Relaxed point defects in ScNa3Ge2Se6 (P-31c)

Each is one defect in a periodic cell, named by the atoms that it adds and removes. Nearby atoms may have rearranged, and its site needn't be the most stable one. Unless it was free, the lattice is the bulk crystal's, which may come from another functional.

Ge in place of one Se atom (Ge13Na18Sc6Se35, charge +4), loosely relaxed in r2SCAN+rVV10:
72
Lattice="10.1903 5.8834 0 0 11.7668 0 0 0 14.8478" pbc="T T T"
Na 3.354 2.003 0.22
Na 6.758 7.706 0.229
Na 0.311 8.229 0.228
Se 5.441 9.846 1.827
Se 5.853 13.868 1.83
Se 2.305 11.577 1.923
Se 8.892 15.833 1.912
Se 2.036 4.049 2.03
Se 5.675 5.65 1.959
Se 2.494 7.957 1.954
Se 9.199 8.032 2.011
Ge 0.037 0.052 2.527
Ge 6.554 11.766 2.474
Ge 3.417 5.884 2.583
Sc 6.831 3.965 3.737
Na 6.783 7.806 3.73
Sc 3.413 9.804 3.743
Na 3.435 13.724 3.718
Na 0.141 7.952 3.765
Sc 0.208 3.682 3.974
Ge 0.031 11.703 4.926
Ge 7.006 11.728 4.885
Ge 3.426 5.871 4.963
Se 4.704 11.586 5.365
Se 7.881 13.818 5.408
Se 4.738 3.968 5.481
Se 1.124 5.692 5.494
Se 7.955 5.666 5.523
Se 4.387 7.956 5.509
Se 8.174 9.807 5.475
Se 1.384 9.876 5.531
Se 1.083 1.943 5.649
Na 6.772 7.813 7.221
Na 0.004 7.833 7.268
Na 3.513 13.709 7.255
Na 0.001 3.912 7.65
Na 3.427 9.826 7.609
Na 6.829 15.623 7.587
Se 2.373 3.802 9.341
Se 5.542 5.992 9.276
Se 2.056 7.78 9.349
Se 8.818 7.764 9.344
Se 2.233 11.951 9.31
Se 5.795 9.687 9.388
Se 9.079 11.906 9.442
Se 5.503 13.648 9.396
Se 9.151 15.545 9.413
Ge 10.15 5.878 9.889
Ge 6.799 11.75 9.872
Ge 3.279 5.872 9.962
Sc 6.663 7.64 10.943
Sc 3.317 1.966 11.085
Na 6.691 4.001 11.114
Sc 0.059 7.851 11.112
Na 3.336 9.829 11.099
Na 10.167 9.75 11.178
Ge 10.134 5.882 12.267
Ge 6.545 11.787 12.262
Ge 3.359 5.882 12.38
Se 0.941 9.709 12.842
Se 1.293 1.819 12.879
Se 4.312 3.809 12.933
Se 7.861 6.162 12.866
Se 4.699 7.782 12.864
Se 4.346 11.985 12.932
Se 1.049 6.067 13.017
Se 7.966 13.61 13.101
Se 7.723 9.971 13.382
Na 6.733 4.115 14.622
Na 3.358 9.797 14.602
Na 0.333 3.664 14.699
Ge 8.294 11.843 14.811

Ge in place of one Se atom (Ge13Na18Sc6Se35, charge -2), loosely relaxed in r2SCAN+rVV10:
72
Lattice="10.1903 5.8834 0 0 11.7668 0 0 0 14.8478" pbc="T T T"
Na 0.009 7.764 0.179
Na 6.801 7.957 0.257
Na 3.358 13.649 0.278
Ge 9.174 11.391 1.828
Se 5.742 5.723 1.932
Ge 9.967 5.951 1.919
Se 2.391 7.895 1.941
Se 9.003 8.852 1.905
Se 2.239 11.543 1.94
Se 2.133 4.01 2.003
Se 5.378 9.859 1.997
Se 5.633 13.765 2.035
Se 8.861 15.441 2.042
Ge 6.839 11.714 2.404
Ge 3.451 5.878 2.539
Na 6.816 7.957 3.719
Sc 3.304 9.833 3.709
Na 3.304 13.665 3.743
Sc 6.798 15.606 3.688
Na 0.011 7.717 3.782
Sc 0.034 4.032 3.949
Ge 10.075 5.902 4.452
Ge 6.732 11.727 4.831
Ge 3.452 5.885 4.944
Se 1.167 9.924 5.347
Se 0.914 1.986 5.446
Se 7.858 5.724 5.358
Se 4.682 3.964 5.531
Se 4.378 7.977 5.511
Se 4.441 11.563 5.515
Se 7.72 13.796 5.513
Se 8.071 9.917 5.633
Se 1.206 5.77 5.666
Na 6.803 7.814 7.168
Na 3.338 13.69 7.167
Na 10.14 13.827 7.169
Na 6.82 3.964 7.504
Na 3.288 9.817 7.502
Na 0.03 3.873 7.573
Se 5.697 6.066 9.337
Se 2.093 7.773 9.334
Se 8.886 7.767 9.349
Se 5.82 9.689 9.343
Se 9.078 11.959 9.325
Se 5.486 13.652 9.324
Se 2.451 3.806 9.351
Se 2.277 11.943 9.37
Se 9.211 15.594 9.355
Ge 3.416 5.895 9.905
Ge 6.797 11.769 9.904
Ge -0.001 0.009 9.952
Na 0.016 3.924 11.096
Na 6.79 3.924 11.142
Sc 0.003 7.84 11.106
Sc 6.808 7.852 11.13
Na 3.408 9.794 11.133
Sc 3.431 13.713 11.122
Ge 3.428 5.877 12.294
Ge 6.809 11.748 12.293
Ge 10.173 17.628 12.344
Se 1.144 6.092 12.849
Se 1.333 1.843 12.887
Se 4.37 3.807 12.917
Se 7.899 6.078 12.944
Se 4.718 7.758 12.902
Se 0.982 9.684 12.906
Se 7.804 9.696 12.876
Se 4.53 11.952 12.901
Se 8.103 13.638 12.863
Na 0.239 3.952 14.55
Na 3.375 9.819 14.753
Na 6.789 15.54 14.827

Ge in place of one Se atom (Ge13Na18Sc6Se35, charge -4), loosely relaxed in r2SCAN+rVV10:
72
Lattice="10.1903 5.8834 0 0 11.7668 0 0 0 14.8478" pbc="T T T"
Na 0.047 7.801 0.121
Na 6.805 7.905 0.196
Na 3.343 13.672 0.211
Ge 9.216 11.374 1.839
Se 9.021 8.832 1.934
Se 2.141 4.007 2.034
Se 5.758 5.732 1.975
Ge 9.986 5.956 1.979
Se 2.389 7.893 1.983
Se 5.384 9.847 2.009
Se 2.26 11.553 1.977
Se 5.658 13.773 2.04
Se 8.884 15.439 2.075
Ge 6.86 11.705 2.384
Ge 3.459 5.877 2.572
Sc 3.316 9.833 3.744
Sc 6.82 15.604 3.713
Na 0.016 7.705 3.827
Na 6.824 7.96 3.761
Na 3.339 13.669 3.773
Sc 0.053 4.012 3.986
Ge 10.101 5.89 4.512
Ge 6.75 11.722 4.813
Ge 3.465 5.883 4.982
Se 7.873 5.732 5.404
Se 1.179 9.898 5.404
Se 0.956 1.979 5.497
Se 4.39 7.976 5.545
Se 4.462 11.557 5.521
Se 7.73 13.788 5.521
Se 4.705 3.96 5.553
Se 8.087 9.917 5.642
Se 1.214 5.759 5.695
Na 6.821 7.912 7.33
Na 3.471 13.652 7.324
Na 10.057 13.75 7.34
Na 3.309 9.858 7.607
Na 6.852 15.717 7.594
Na 0.029 3.852 7.669
Ge 0.01 11.768 9.089
Se 5.696 6.07 9.348
Se 2.079 7.776 9.342
Se 2.473 3.824 9.357
Se 5.701 9.75 9.417
Se 9.092 11.805 9.425
Se 5.615 13.729 9.416
Se 8.817 8.018 9.483
Se 2.553 11.947 9.484
Se 9.005 15.368 9.491
Ge 3.418 5.913 9.935
Ge 6.799 11.765 9.976
Sc 6.845 7.861 11.137
Sc 3.43 13.7 11.139
Sc 10.152 13.739 11.122
Na 0.061 3.904 11.178
Na 6.78 3.942 11.234
Na 3.377 9.803 11.19
Ge 10.18 17.623 11.733
Ge 3.427 5.892 12.34
Ge 6.803 11.744 12.377
Se 1.314 1.786 12.762
Se 7.968 6.082 12.795
Se 0.934 9.727 12.77
Se 1.146 6.049 12.904
Se 4.678 7.795 12.943
Se 4.41 3.849 12.983
Se 7.791 9.696 12.971
Se 4.534 11.959 12.996
Se 8.094 13.62 12.976
Na 0.212 3.852 14.492
Na 3.317 9.828 14.704
Na 6.84 15.619 14.78

Ge in place of one Se atom (Ge13Na18Sc6Se35, charge +3, atomic moments summing to 0.6 μB), relaxed in r2SCAN+rVV10:
72
Lattice="10.1903 5.8834 0 0 11.7668 0 0 0 14.8478" pbc="T T T"
Ge 8.438 11.761 0.093
Na 3.364 1.99 0.234
Na 6.718 7.745 0.244
Na 0.294 8.218 0.219
Se 5.405 9.852 1.843
Se 2.277 11.573 1.914
Se 5.742 13.922 1.886
Se 8.874 15.837 1.908
Se 5.66 5.704 1.975
Se 2.44 7.946 1.979
Se 9.195 8.038 1.99
Se 2.046 4.038 2.05
Ge 6.694 11.797 2.172
Ge 0.017 0.053 2.525
Ge 3.402 5.892 2.599
Sc 6.797 3.959 3.724
Na 6.765 7.841 3.718
Sc 3.411 9.824 3.734
Na 3.434 13.691 3.729
Na 0.108 7.967 3.765
Sc 0.192 3.681 3.973
Ge 6.981 11.742 4.641
Ge 0.003 11.71 4.928
Ge 3.408 5.875 4.981
Se 4.721 11.569 5.324
Se 7.847 13.808 5.342
Se 8.152 9.85 5.403
Se 4.718 3.976 5.503
Se 1.102 5.698 5.499
Se 7.926 5.686 5.522
Se 4.366 7.961 5.522
Se 1.361 9.887 5.537
Se 1.069 1.944 5.658
Na 6.779 7.859 7.203
Na 3.54 13.672 7.238
Na 10.161 13.721 7.25
Na 3.442 9.844 7.596
Na 10.162 9.81 7.632
Na 6.843 15.595 7.564
Se 2.383 3.793 9.326
Se 5.57 5.986 9.257
Se 2.053 7.774 9.346
Se 2.239 11.946 9.322
Se 8.828 7.768 9.354
Se 5.81 9.689 9.415
Se 5.511 13.638 9.42
Se 9.159 15.541 9.425
Se 9.076 11.915 9.462
Ge 3.3 5.867 9.936
Ge 10.153 5.876 9.899
Ge 6.804 11.749 9.953
Sc 6.671 7.631 10.952
Sc 3.334 1.965 11.092
Na 6.709 3.978 11.135
Sc 0.059 7.839 11.146
Na 3.349 9.823 11.104
Na 10.173 9.767 11.194
Ge 3.382 5.878 12.342
Ge 10.134 5.88 12.28
Ge 6.579 11.772 12.349
Se 0.963 9.718 12.848
Se 1.295 1.823 12.88
Se 4.321 3.806 12.927
Se 7.859 6.139 12.883
Se 4.707 7.779 12.854
Se 1.1 6.084 13.006
Se 4.355 11.975 12.95
Se 7.991 13.565 13.196
Se 7.742 9.942 13.411
Na 3.376 9.778 14.636
Na 0.376 3.694 14.7
Na 6.697 4.071 14.684

Ge in place of one Se atom (Ge13Na18Sc6Se35, charge +1, atomic moments summing to 0.5 μB), loosely relaxed in r2SCAN+rVV10:
72
Lattice="10.1903 5.8834 0 0 11.7668 0 0 0 14.8478" pbc="T T T"
Na 3.355 1.963 0.197
Na 6.738 7.874 0.21
Na 0.304 8.252 0.211
Ge 8.715 11.841 0.548
Se 5.407 9.95 1.91
Se 2.237 11.599 1.909
Se 8.844 15.87 1.917
Se 1.979 4.087 2
Se 5.632 5.778 1.952
Se 2.407 7.985 2.004
Se 9.167 8.065 2.001
Se 5.604 13.996 1.977
Ge 6.759 11.926 2.104
Ge 10.17 5.963 2.531
Ge 3.365 5.918 2.572
Na 3.371 1.969 3.743
Sc 6.736 3.99 3.71
Na 6.729 7.915 3.71
Na 0.016 7.97 3.712
Sc 3.4 9.867 3.727
Sc 0.14 3.742 3.954
Ge 6.899 11.823 4.564
Ge 10.161 17.624 4.93
Ge 3.382 5.905 4.958
Se 8.113 9.939 5.385
Se 4.661 11.603 5.356
Se 7.788 13.872 5.362
Se 4.683 4.027 5.54
Se 1.076 5.739 5.49
Se 7.887 5.75 5.503
Se 4.342 7.989 5.512
Se 1.311 9.904 5.536
Se 1.035 1.989 5.634
Na 6.778 7.9 7.205
Na 3.514 13.655 7.243
Na 10.126 13.729 7.26
Na 3.435 9.818 7.601
Na 10.165 9.82 7.628
Na 6.833 15.682 7.588
Se 2.426 3.76 9.325
Se 5.643 6.055 9.306
Se 8.858 7.711 9.315
Se 2.262 11.894 9.332
Se 2.063 7.723 9.361
Se 5.842 9.694 9.37
Se 9.082 11.916 9.432
Se 5.519 13.634 9.389
Se 9.177 15.498 9.446
Ge 3.379 5.837 9.921
Ge 10.169 17.606 9.906
Ge 6.809 11.755 9.991
Na 0.005 3.849 11.133
Na 6.725 3.957 11.133
Sc 6.776 7.771 11.105
Na 3.417 9.752 11.099
Sc 3.39 13.674 11.099
Sc 0.071 7.761 11.183
Ge 3.392 5.823 12.311
Ge 10.16 17.604 12.288
Ge 6.713 11.613 12.385
Se 1.027 9.683 12.825
Se 1.317 1.798 12.871
Se 4.351 3.75 12.906
Se 7.896 6.018 12.925
Se 4.701 7.694 12.891
Se 7.761 9.577 12.906
Se 4.444 11.892 12.923
Se 1.137 6.04 12.976
Se 8.052 13.354 13.375
Na 0.173 3.686 14.606
Na 6.675 3.97 14.717
Na 3.426 9.759 14.654

Ge in place of one Se atom (Ge13Na18Sc6Se35, charge -1, atomic moments summing to 0.5 μB), loosely relaxed in r2SCAN+rVV10:
72
Lattice="10.1903 5.8834 0 0 11.7668 0 0 0 14.8478" pbc="T T T"
Na 0.054 7.86 0.161
Na 6.77 7.931 0.227
Na 3.347 13.634 0.243
Ge 9.07 11.395 1.798
Se 5.727 5.716 1.925
Ge 9.971 5.977 1.947
Se 2.385 7.89 1.942
Se 2.225 11.533 1.931
Se 2.122 3.998 2.017
Se 8.939 8.927 1.95
Se 5.342 9.838 1.964
Se 5.615 13.791 2.004
Se 8.859 15.487 2.028
Ge 6.721 11.719 2.372
Ge 3.445 5.876 2.542
Na 6.76 7.935 3.736
Sc 3.293 9.822 3.704
Na 3.322 13.643 3.748
Sc 6.79 15.628 3.684
Na 0.046 7.807 3.783
Sc 0.119 3.938 3.978
Ge 10.076 5.901 4.472
Ge 6.781 11.713 4.811
Ge 3.448 5.883 4.942
Se 7.864 5.711 5.368
Se 1.191 9.959 5.376
Se 0.935 1.974 5.496
Se 4.681 3.964 5.523
Se 4.361 7.974 5.515
Se 4.505 11.541 5.477
Se 7.734 13.785 5.474
Se 1.176 5.775 5.61
Se 8.11 9.912 5.609
Na 6.804 7.814 7.185
Na 3.394 13.679 7.192
Na 10.15 13.821 7.193
Na 6.814 3.947 7.524
Na 3.327 9.823 7.533
Na 0.034 3.907 7.618
Se 2.458 3.806 9.346
Se 5.694 6.065 9.35
Se 2.094 7.77 9.336
Se 8.881 7.768 9.347
Se 5.829 9.69 9.346
Se 9.083 11.963 9.333
Se 5.5 13.651 9.332
Se 2.278 11.944 9.361
Se 9.208 15.587 9.356
Ge 3.413 5.893 9.916
Ge 10.188 5.892 9.934
Ge 6.805 11.766 9.913
Na 0.021 3.921 11.098
Sc 0.007 7.841 11.109
Sc 6.806 7.848 11.138
Na 3.412 9.798 11.126
Sc 3.435 13.712 11.118
Na 6.792 3.922 11.157
Ge 3.416 5.871 12.307
Ge 6.813 11.745 12.302
Ge 10.168 17.627 12.326
Se 1.338 1.829 12.877
Se 4.362 3.803 12.927
Se 1.131 6.086 12.878
Se 4.71 7.754 12.903
Se 0.987 9.691 12.888
Se 7.814 9.698 12.898
Se 4.535 11.949 12.901
Se 8.113 13.626 12.896
Se 7.901 6.078 12.951
Na 0.268 3.882 14.535
Na 3.362 9.814 14.707
Na 6.787 15.564 14.787

Se in place of one Na atom (Ge12Na17Sc6Se37, charge +1), relaxed in r2SCAN+rVV10:
72
Lattice="10.1903 5.8834 0 0 11.7668 0 0 0 14.8478" pbc="T T T"
Na 6.811 7.878 0.149
Na 10.084 13.668 0.16
Na 3.613 13.776 0.217
Se 6.264 13.81 1.552
Se 5.684 5.667 1.844
Se 2.376 7.917 1.908
Se 5.489 9.876 1.923
Se 9.009 15.844 1.875
Se 9.221 7.981 2.001
Se 9.211 11.451 1.997
Se 2.182 3.854 2.124
Se 2.379 11.762 2.138
Ge 6.896 11.73 2.39
Ge 3.441 5.877 2.502
Ge 0.009 0.077 2.645
Sc 6.838 15.608 3.52
Na 6.794 7.819 3.704
Sc 3.382 9.722 3.717
Se 3.411 13.693 3.714
Na 10.182 13.695 3.716
Sc 10.146 9.716 3.894
Ge 6.789 11.827 4.775
Ge 3.358 5.851 4.887
Ge 10.081 5.826 5.031
Se 4.63 3.828 5.275
Se 4.417 11.759 5.295
Se 7.757 5.578 5.42
Se 7.749 13.86 5.418
Se 4.391 7.905 5.5
Se 1.294 9.844 5.51
Se 7.972 9.944 5.542
Se 1.123 5.665 5.553
Se 0.546 2.022 5.859
Na 3.189 2.002 7.215
Na 6.871 7.784 7.26
Na 10.166 13.747 7.273
Na 3.361 9.809 7.642
Na 6.785 15.635 7.628
Na 10.076 9.919 7.769
Se 5.664 6.075 9.333
Se 5.826 9.716 9.314
Se 5.442 13.655 9.302
Se 2.409 3.842 9.362
Se 2.084 7.785 9.35
Se 8.877 7.794 9.397
Se 2.282 11.971 9.356
Se 9.047 12.015 9.375
Se 9.231 15.615 9.364
Ge 3.392 5.911 9.938
Ge 6.765 11.799 9.922
Ge 0.012 0.035 9.954
Sc 3.402 1.985 11.132
Na 6.787 3.948 11.088
Sc 0.018 7.868 11.147
Sc 6.787 7.871 11.119
Na 3.397 9.825 11.135
Na 0.009 3.945 11.178
Ge 3.399 5.892 12.329
Ge 0.026 11.78 12.345
Ge 6.778 11.782 12.313
Se 4.4 3.839 12.905
Se 1.123 6.082 12.941
Se 7.931 6.144 12.898
Se 4.707 7.768 12.906
Se 7.767 9.73 12.908
Se 4.505 11.98 12.919
Se 8.1 13.662 12.853
Se 1.351 1.87 12.955
Se 0.978 9.712 12.96
Na 6.921 4.037 14.485
Na 0.019 3.858 14.646
Na 3.438 9.801 14.62

Se in place of one Na atom (Ge12Na17Sc6Se37, charge +3), relaxed in r2SCAN+rVV10:
72
Lattice="10.1903 5.8834 0 0 11.7668 0 0 0 14.8478" pbc="T T T"
Na 6.683 7.79 0.165
Na 0.01 7.957 0.171
Na 3.465 13.683 0.167
Se 9.111 11.493 1.749
Se 2.014 4.023 1.778
Se 9.262 8.006 1.758
Se 5.657 5.661 1.881
Se 2.4 7.977 1.883
Se 5.468 9.854 1.874
Se 2.335 11.561 1.866
Se 5.866 13.819 1.861
Se 8.88 15.817 1.88
Ge 3.382 5.93 2.421
Ge 6.763 11.722 2.404
Ge 0.071 11.759 2.408
Na 6.693 7.827 3.693
Na 0.046 7.947 3.71
Sc 3.396 9.795 3.692
Na 3.47 13.634 3.696
Sc 6.791 15.685 3.689
Sc 0.006 3.92 3.762
Ge 10.174 5.938 4.837
Ge 6.865 11.732 4.83
Ge 3.354 5.808 4.85
Se 1.015 2.09 5.423
Se 4.695 3.964 5.444
Se 1.074 5.715 5.421
Se 7.911 5.72 5.423
Se 4.288 7.896 5.435
Se 8.109 9.818 5.418
Se 1.31 9.962 5.439
Se 4.6 11.523 5.43
Se 7.789 13.816 5.42
Na 6.736 7.812 7.249
Na 3.448 13.681 7.253
Na 10.181 13.774 7.256
Na 0.012 3.92 7.622
Na 3.404 9.801 7.63
Na 6.813 15.686 7.609
Se 2.436 3.78 9.399
Se 5.624 6.036 9.405
Se 2.067 7.756 9.393
Se 8.862 7.78 9.386
Se 5.847 9.678 9.41
Se 2.286 11.974 9.415
Se 9.098 11.956 9.403
Se 5.534 13.612 9.415
Se 9.235 15.629 9.413
Ge 0.015 0.059 9.996
Ge 3.34 5.872 9.993
Ge 6.84 11.725 10.005
Na 0.009 3.92 11.147
Sc 6.762 7.758 11.118
Na 3.399 9.803 11.132
Sc 3.477 13.722 11.145
Sc 10.163 13.778 11.139
Na 6.798 15.686 11.148
Ge 3.413 5.812 12.404
Ge 10.122 5.875 12.404
Ge 6.833 11.808 12.42
Se 4.674 7.755 12.908
Se 1.004 9.714 12.927
Se 8.118 13.689 12.947
Se 4.415 3.771 12.955
Se 7.851 6.064 12.955
Se 4.529 11.929 12.954
Se 1.204 1.924 13.076
Se 1.113 5.984 13.102
Se 7.868 9.74 13.109
Na 3.406 9.783 14.613
Na 6.798 15.687 14.635
Se 10.155 9.799 14.762

Se in place of one Na atom (Ge12Na17Sc6Se37, charge -1), relaxed in r2SCAN+rVV10:
72
Lattice="10.1903 5.8834 0 0 11.7668 0 0 0 14.8478" pbc="T T T"
Na 6.815 7.835 0.201
Na 10.136 13.725 0.236
Na 3.461 2.06 0.374
Se 2.004 11.503 1.433
Se 5.959 13.874 1.847
Se 2.067 4.06 1.95
Se 5.639 5.71 1.905
Se 2.382 7.995 1.894
Se 5.534 9.879 1.9
Se 8.782 15.794 1.914
Se 9.16 8.01 1.959
Se 9.081 11.566 1.991
Ge 3.358 5.935 2.515
Ge 10.071 5.908 2.476
Ge 6.781 11.788 2.532
Se 3.189 12.379 3.366
Sc 6.714 3.92 3.705
Na 6.776 7.875 3.718
Sc 3.39 9.905 3.666
Na 10.171 13.75 3.711
Sc 0.05 3.926 3.763
Ge 3.419 5.935 4.91
Ge 0.06 11.778 4.889
Ge 6.791 11.784 4.941
Se 7.937 5.694 5.415
Se 4.719 4.075 5.517
Se 1.142 5.73 5.524
Se 4.378 8.017 5.487
Se 1.29 9.862 5.491
Se 8.128 9.927 5.512
Se 7.767 13.868 5.479
Se 0.822 2.103 5.632
Se 4.623 11.552 5.766
Na 3.365 2.043 7.057
Na 6.817 7.846 7.177
Na 10.167 13.75 7.221
Na 6.824 3.968 7.565
Na 3.368 9.751 7.621
Na 10.16 9.868 7.637
Se 2.443 3.817 9.342
Se 2.293 11.973 9.331
Se 5.481 13.663 9.336
Se 5.683 6.085 9.35
Se 2.084 7.768 9.366
Se 8.892 7.774 9.358
Se 5.844 9.701 9.362
Se 9.069 11.977 9.376
Se 9.236 15.599 9.373
Ge 0.028 0.023 9.944
Ge 3.405 5.89 9.929
Ge 6.787 11.79 9.941
Na 0.021 3.931 11.144
Na 6.797 3.929 11.121
Sc 0.01 7.856 11.15
Sc 6.824 7.851 11.124
Na 3.414 9.825 11.131
Sc 3.411 13.726 11.125
Ge 3.395 5.864 12.32
Ge 0.031 11.771 12.336
Ge 6.785 11.77 12.334
Se 1.331 1.887 12.917
Se 4.375 3.809 12.917
Se 1.12 6.093 12.925
Se 7.934 6.089 12.909
Se 4.734 7.727 12.883
Se 0.999 9.702 12.932
Se 7.783 9.71 12.912
Se 4.511 11.985 12.947
Se 8.103 13.65 12.905
Na 6.79 3.96 14.632
Na 3.543 9.677 14.613
Na 0.007 3.949 14.709

Se in place of one Na atom (Ge12Na17Sc6Se37, charge -3), loosely relaxed in r2SCAN+rVV10:
72
Lattice="10.1903 5.8834 0 0 11.7668 0 0 0 14.8478" pbc="T T T"
Na 6.827 7.979 0.055
Na 10.05 13.643 0.079
Na 3.535 13.784 0.158
Se 2.022 11.517 1.43
Se 5.952 13.869 1.845
Se 2.079 4.029 1.914
Se 5.65 5.727 1.873
Se 2.352 7.986 1.861
Se 9.156 8.009 1.947
Se 5.532 9.877 1.908
Se 8.778 15.792 1.892
Se 9.068 11.561 1.994
Ge 3.356 5.926 2.451
Ge 10.072 5.905 2.452
Ge 6.771 11.789 2.553
Se 3.195 12.366 3.382
Sc 3.381 9.889 3.647
Sc 0.052 3.925 3.741
Sc 6.707 3.92 3.683
Na 6.783 7.876 3.708
Na 10.149 13.752 3.684
Ge 3.418 5.922 4.852
Ge 0.057 11.775 4.87
Ge 6.787 11.779 4.964
Se 7.93 5.694 5.397
Se 4.701 4.054 5.478
Se 1.142 5.735 5.485
Se 4.378 7.999 5.455
Se 1.281 9.849 5.467
Se 8.146 9.924 5.513
Se 7.752 13.878 5.48
Se 0.829 2.102 5.605
Se 4.612 11.527 5.773
Na 3.34 2.041 7.189
Na 6.817 7.807 7.259
Na 0.023 7.888 7.302
Na 6.746 4.045 7.639
Na 0.084 3.992 7.7
Na 3.357 9.647 7.685
Se 8.95 7.789 9.313
Se 5.865 9.719 9.271
Se 2.299 11.908 9.299
Se 9.064 11.986 9.288
Se 5.478 13.669 9.26
Se 9.188 15.621 9.342
Se 2.482 3.873 9.499
Se 5.626 6.122 9.497
Se 2.107 7.731 9.518
Ge 0.032 11.777 9.918
Ge 6.79 11.805 9.866
Ge 3.411 5.91 10.56
Sc 3.426 1.985 11.123
Na 0.044 3.898 11.078
Na 6.786 3.976 11.074
Sc 6.813 7.878 11.11
Na 3.405 9.812 11.087
Sc 0.015 7.816 11.151
Ge 0.029 11.762 12.325
Ge 6.791 11.776 12.27
Se 4.513 3.63 12.795
Se 0.851 6.014 12.8
Se 4.858 7.991 12.769
Se 7.917 9.786 12.83
Se 7.987 13.736 12.824
Se 1.327 1.874 12.92
Se 7.942 6.114 12.92
Se 0.991 9.696 12.95
Se 4.514 11.848 12.878
Ge 3.395 5.89 13.231
Na 0.021 3.96 14.641
Na 6.762 3.97 14.557
Na 3.532 9.665 14.555

Se in place of one Na atom (Ge12Na17Sc6Se37, charge +2, atomic moments summing to 0.7 μB), loosely relaxed in r2SCAN+rVV10:
72
Lattice="10.1903 5.8834 0 0 11.7668 0 0 0 14.8478" pbc="T T T"
Na 6.793 7.871 0.121
Na 10.163 13.706 0.117
Na 3.494 13.753 0.105
Se 6.01 13.826 1.77
Se 5.71 5.675 1.875
Se 2.396 7.918 1.902
Se 5.474 9.88 1.925
Se 9.161 11.528 1.941
Se 8.992 15.823 1.887
Se 9.195 7.987 1.978
Se 2.195 3.865 2.094
Se 2.364 11.763 2.135
Ge 6.857 11.72 2.43
Ge 3.464 5.889 2.504
Ge 10.173 5.967 2.616
Sc 6.89 15.686 3.602
Se 3.384 1.967 3.708
Na 0.011 7.821 3.709
Na 6.774 7.833 3.71
Sc 3.386 9.714 3.716
Sc 10.108 9.777 3.817
Ge 6.82 11.83 4.816
Ge 3.341 5.859 4.883
Ge 10.13 17.578 5.007
Se 4.627 3.831 5.284
Se 4.428 11.772 5.28
Se 7.772 13.87 5.444
Se 1.104 5.665 5.523
Se 7.821 5.652 5.485
Se 4.377 7.903 5.509
Se 1.311 9.838 5.513
Se 7.991 9.92 5.535
Se 0.788 2.028 5.663
Na 3.307 1.98 7.312
Na 6.803 7.82 7.301
Na 10.17 13.729 7.298
Na 3.352 9.796 7.69
Na 10.126 9.885 7.742
Na 6.831 15.644 7.683
Se 5.663 6.062 9.333
Se 8.886 7.777 9.345
Se 5.819 9.72 9.324
Se 5.469 13.664 9.328
Se 2.41 3.833 9.361
Se 2.077 7.77 9.359
Se 2.284 11.958 9.362
Se 9.057 11.992 9.377
Se 9.24 15.596 9.376
Ge 0.01 0.023 9.944
Ge 3.391 5.9 9.94
Ge 6.778 11.793 9.927
Sc 3.402 1.979 11.132
Na 6.801 3.941 11.117
Sc 6.791 7.858 11.105
Na 3.394 9.811 11.134
Na 10.186 9.821 11.148
Sc 0.013 7.854 11.161
Ge 0.009 0.009 12.335
Ge 3.398 5.885 12.33
Ge 6.779 11.77 12.318
Se 1.322 1.877 12.927
Se 4.398 3.832 12.905
Se 1.123 6.067 12.942
Se 7.918 6.123 12.899
Se 4.71 7.76 12.894
Se 0.982 9.718 12.946
Se 7.761 9.712 12.896
Se 4.502 11.963 12.909
Se 8.091 13.644 12.906
Na 6.865 3.999 14.514
Na 3.445 9.792 14.576
Na 10.166 9.75 14.59

Se in place of one Na atom (Ge12Na17Sc6Se37, charge -4, atomic moments summing to 0.7 μB), loosely relaxed in r2SCAN+rVV10:
72
Lattice="10.1903 5.8834 0 0 11.7668 0 0 0 14.8478" pbc="T T T"
Na 6.859 7.958 0.09
Na 10.037 13.679 0.095
Na 3.501 13.762 0.197
Se 2.025 11.515 1.519
Se 5.656 5.724 1.833
Se 2.367 7.969 1.807
Se 5.926 13.866 1.832
Se 2.078 4.034 1.873
Se 5.54 9.863 1.903
Se 8.803 15.827 1.92
Se 9.204 7.989 1.978
Se 9.045 11.573 1.97
Ge 3.365 5.918 2.423
Ge 6.75 11.792 2.545
Ge 10.112 5.904 2.668
Se 3.247 12.3 3.513
Na 10.13 13.747 3.622
Sc 6.72 3.941 3.689
Na 6.837 7.874 3.67
Sc 3.379 9.815 3.677
Sc 0.078 3.939 3.763
Ge 3.426 5.915 4.829
Ge 6.781 11.783 4.964
Ge 0.117 11.759 5.148
Se 4.626 3.981 5.416
Se 7.838 5.71 5.361
Se 1.145 5.849 5.439
Se 4.5 7.937 5.428
Se 1.337 9.609 5.411
Se 8.152 9.948 5.524
Se 7.754 13.882 5.47
Se 0.923 2.296 5.585
Se 4.624 11.522 5.836
Na 3.316 2.05 7.182
Na 6.864 7.807 7.224
Na 10.182 13.768 7.273
Na 0.122 4.069 7.648
Na 6.689 4.063 7.553
Na 3.324 9.56 7.612
Se 8.954 7.81 9.305
Se 5.852 9.716 9.259
Se 2.293 11.897 9.285
Se 9.052 11.995 9.292
Se 5.467 13.677 9.264
Se 9.168 15.629 9.327
Se 2.476 3.882 9.509
Se 5.61 6.128 9.495
Se 2.093 7.72 9.526
Ge 0.023 0.016 9.895
Ge 6.773 11.804 9.857
Ge 3.406 5.911 10.571
Sc 3.415 1.986 11.124
Na 0.038 3.918 11.074
Na 6.769 3.979 11.055
Sc 6.804 7.885 11.104
Na 3.397 9.811 11.072
Sc 0 7.826 11.152
Ge 0.015 11.767 12.303
Ge 6.778 11.78 12.26
Se 4.506 3.624 12.799
Se 0.845 6.026 12.801
Se 4.854 8.008 12.773
Se 7.914 9.792 12.817
Se 7.969 13.744 12.811
Se 1.315 1.875 12.909
Se 7.926 6.111 12.899
Se 0.983 9.706 12.928
Se 4.5 11.844 12.865
Ge 3.395 5.896 13.226
Na 6.773 3.959 14.587
Na 3.528 9.7 14.592
Na 0 3.964 14.661
